Relaxed point defects in CuAlZn2S4 (I-42m)

Each is one defect in a periodic cell, named by the atoms that it adds and removes. Nearby atoms may have rearranged, and its site needn't be the most stable one. Unless it was free, the lattice is the bulk crystal's, which may come from another functional.

P in place of one S atom (Al6Cu6PS23Zn12, charge +1), relaxed in r2SCAN:
48
Lattice="2.6711 -8.0133 -5.3151 2.6711 8.0133 -5.3151 8.0133 -2.6711 5.3151" pbc="T T T"
Zn 5.357 -2.647 -8.024
S 3.946 -3.971 -6.753
S 6.661 -1.32 -6.627
S 4.042 1.32 -6.594
Al 5.232 -5.451 -5.741
Cu 8.351 -2.34 -5.605
Al 5.363 0.003 -5.323
Al 10.757 0.01 -5.207
Al 5.342 5.41 -5.238
S 4.035 -1.36 -4.099
S 11.979 -4.014 -4.029
S 9.414 -1.305 -3.957
S 6.682 1.302 -4.04
S 4.006 4.051 -4.043
S 6.077 -4.607 -3.757
P 4.482 -6.203 -3.739
Zn 2.676 -0.035 -2.774
Zn 5.373 2.707 -2.754
Zn 5.427 -7.981 -2.584
Zn 8.013 -5.475 -2.601
Zn 2.699 -5.28 -2.569
Zn 5.206 -2.669 -2.597
Zn 10.704 -2.683 -2.611
Zn 8.005 0.014 -2.642
Zn 10.702 2.686 -2.622
S 4.05 1.307 -1.457
S 9.359 -9.269 -1.279
S 9.292 -4.01 -1.339
S 6.681 -1.395 -1.348
S 1.407 -1.307 -1.282
S 9.329 1.368 -1.283
S 6.691 3.985 -1.313
S 6.75 -6.725 -1.136
S 3.966 -3.943 -1.139
Cu 10.444 5.115 -0.27
Cu 5.322 -0.04 -0.064
Cu 10.642 -5.351 -0.032
Al 7.986 -2.697 -0.03
Cu 10.685 0.005 -0.01
Al 8.002 2.676 -0.012
Cu 5.379 -5.318 0.062
S 9.313 -1.369 1.232
S 6.639 1.359 1.211
S 6.72 -3.968 1.335
S 4.018 -1.315 1.333
S 9.377 -6.664 1.358
Zn 7.964 -0.001 2.537
Zn 5.365 -2.646 2.674

P in place of one S atom (Al6Cu6PS23Zn12, atomic moments summing to 0.7 μB), loosely relaxed in r2SCAN:
48
Lattice="2.6711 -8.0133 -5.3151 2.6711 8.0133 -5.3151 8.0133 -2.6711 5.3151" pbc="T T T"
Zn 5.381 -2.639 -7.977
S 4.048 -3.977 -6.643
S 6.686 -1.312 -6.597
S 4.021 1.328 -6.588
Al 5.345 -5.348 -5.367
Cu 2.68 -2.672 -5.322
Cu 8.032 -2.665 -5.309
Al 5.35 -0.002 -5.331
Cu 2.672 2.684 -5.31
P 3.998 -6.691 -4.07
S 6.664 -4.028 -4.054
S 6.676 1.314 -4.052
S 11.978 -4.037 -4.023
S 4.036 -1.312 -4.031
S 9.389 -1.31 -4.023
S 4.037 4.046 -4.042
Zn 5.314 -8.013 -2.739
Zn 2.668 -5.389 -2.732
Zn 7.986 -5.339 -2.66
Zn 5.348 -2.689 -2.673
Zn 2.711 0.032 -2.673
Zn 8.014 0.004 -2.671
Zn 5.376 2.688 -2.705
Zn 10.692 -2.656 -2.631
S 9.35 -9.28 -1.277
S 6.678 -6.704 -1.312
S 3.986 -4.005 -1.323
S 9.325 -3.989 -1.299
S 6.701 -1.354 -1.307
S 1.403 -1.336 -1.281
S 4.047 1.381 -1.339
S 9.329 1.365 -1.293
S 6.713 3.993 -1.296
Al 7.998 -7.971 0.005
Cu 5.36 -5.321 -0.007
Al 2.717 -2.688 -0.005
Al 8.018 -2.664 -0.013
Cu 5.334 0 -0.014
Al 7.995 2.654 -0.003
Cu 10.665 5.325 -0.011
S 9.309 -6.662 1.289
S 6.714 -3.975 1.294
S 4.031 -1.385 1.285
S 9.33 -1.352 1.285
S 6.688 1.352 1.292
Zn 8.023 -5.326 2.675
Zn 5.369 -2.664 2.675
Zn 8.048 0.036 2.65

P in place of one S atom (Al16Cu16PS63Zn32, charge -1), relaxed in r2SCAN:
128
Lattice="0 -10.6844 -10.6301 -10.6844 0 -10.6301 10.6844 0 -10.6301" pbc="T T T"
Zn -2.64 -10.664 -29.22
S -1.327 -9.351 -27.831
Al -5.338 -10.682 -26.569
Al 0.002 -10.679 -26.588
S -4.026 -9.368 -25.279
S 1.319 -9.365 -25.28
S -1.309 -6.65 -25.277
Zn -8 -10.67 -23.889
Zn 2.669 -10.683 -23.921
Zn -5.344 -8.016 -23.913
Zn 0.002 -8.016 -23.919
Zn -2.662 -5.337 -23.915
S -6.678 -9.307 -22.557
S -3.976 -6.692 -22.552
S -1.359 -9.324 -22.543
S 3.987 -9.324 -22.547
S 1.358 -6.694 -22.545
S -1.357 -3.977 -22.545
Cu -5.353 -10.679 -21.263
Cu 0.005 -10.678 -21.263
Cu 5.353 -10.676 -21.261
Al -2.673 -8.008 -21.252
Al 2.679 -8.004 -21.26
Cu 0.005 -5.329 -21.26
Al -8.042 -8.04 -21.216
Al -2.672 -2.669 -21.245
P -9.382 -9.383 -19.993
S -3.986 -9.321 -19.967
S 1.365 -9.321 -19.97
S 6.709 -9.322 -19.967
S -6.676 -6.67 -19.984
S -1.352 -6.693 -19.966
S 3.989 -6.691 -19.964
S -3.987 -3.988 -19.963
S 1.36 -3.974 -19.966
S -1.367 -1.365 -19.968
Zn -2.674 -10.678 -18.603
Zn 2.673 -10.682 -18.597
Zn -8.065 -10.622 -18.647
Zn -10.622 -8.065 -18.648
Zn -5.373 -8.007 -18.608
Zn 0.003 -8.011 -18.602
Zn 5.353 -8.012 -18.604
Zn -8.009 -5.369 -18.602
Zn -2.671 -5.339 -18.595
Zn 2.669 -5.331 -18.601
Zn -5.338 -2.669 -18.598
Zn 0.015 -2.638 -18.59
S -6.642 -9.372 -17.219
S -1.309 -9.366 -17.23
S 4.031 -9.364 -17.231
S -4.031 -6.654 -17.232
S 1.314 -6.652 -17.232
S -9.376 -6.641 -17.217
S 6.655 -6.649 -17.229
S -6.653 -4.025 -17.231
S -1.31 -4.023 -17.232
S 4.032 -4.025 -17.229
S -4.026 -1.306 -17.233
S 1.328 -1.325 -17.201
Cu -8.007 -8.007 -15.955
Al -5.338 -10.672 -15.948
Al 0.006 -10.674 -15.93
Cu -2.664 -8.002 -15.95
Cu 2.673 -8.008 -15.944
Cu 8.005 -7.998 -15.933
Al -10.676 -5.337 -15.946
Al -5.338 -5.336 -15.941
Al 0 -5.335 -15.938
Al 5.346 -5.335 -15.94
Cu -2.665 -2.663 -15.948
Cu 2.684 -2.676 -15.934
S -4.025 -9.361 -14.657
S -6.65 -6.651 -14.65
S -1.306 -6.655 -14.651
S 4.036 -6.65 -14.656
S -9.363 -4.024 -14.655
S -6.653 -1.309 -14.651
S 1.32 -9.364 -14.643
S -4.023 -4.021 -14.65
S 1.315 -4.023 -14.649
S 6.662 -4.02 -14.649
S -1.311 -1.309 -14.649
S 4.036 -1.308 -14.649
Zn -2.671 -10.671 -13.291
Zn -5.333 -8.009 -13.288
Zn 0.017 -8.002 -13.254
Zn -8.009 -5.335 -13.288
Zn -2.667 -5.343 -13.285
Zn 2.669 -5.343 -13.285
Zn -10.672 -2.671 -13.286
Zn -5.343 -2.668 -13.283
Zn -0.002 -2.668 -13.288
Zn 5.348 -2.659 -13.284
Zn -2.67 -0.002 -13.288
S -1.376 -9.328 -11.933
S -3.985 -6.694 -11.916
S 1.376 -6.674 -11.927
S -6.7 -3.983 -11.915
S -1.354 -3.982 -11.916
S 3.989 -3.973 -11.924
S -9.33 -1.369 -11.934
S -3.984 -1.352 -11.914
S 1.361 -1.356 -11.912
S 6.707 -1.351 -11.915
Cu 0.004 -10.677 -10.63
Al -2.651 -7.999 -10.621
Cu -5.335 -5.334 -10.635
Cu 0.005 -5.35 -10.632
Cu 5.354 -5.328 -10.646
Al -2.669 -2.668 -10.63
Al 2.675 -2.671 -10.621
Al -8.004 -2.647 -10.62
S -1.366 -6.679 -9.323
S -3.979 -3.981 -9.338
S 1.362 -3.984 -9.334
S -6.681 -1.366 -9.323
S -1.355 -1.35 -9.338
S 3.989 -1.348 -9.335
Zn -2.666 -5.344 -7.979
Zn -5.342 -2.668 -7.979
Zn 0.001 -2.672 -7.974
S -1.315 -4.019 -6.602
S -4.022 -1.314 -6.602
S 1.311 -1.308 -6.6
Cu -2.665 -2.664 -5.317
Cu 2.678 -2.664 -5.318
S -1.309 -1.311 -4.02
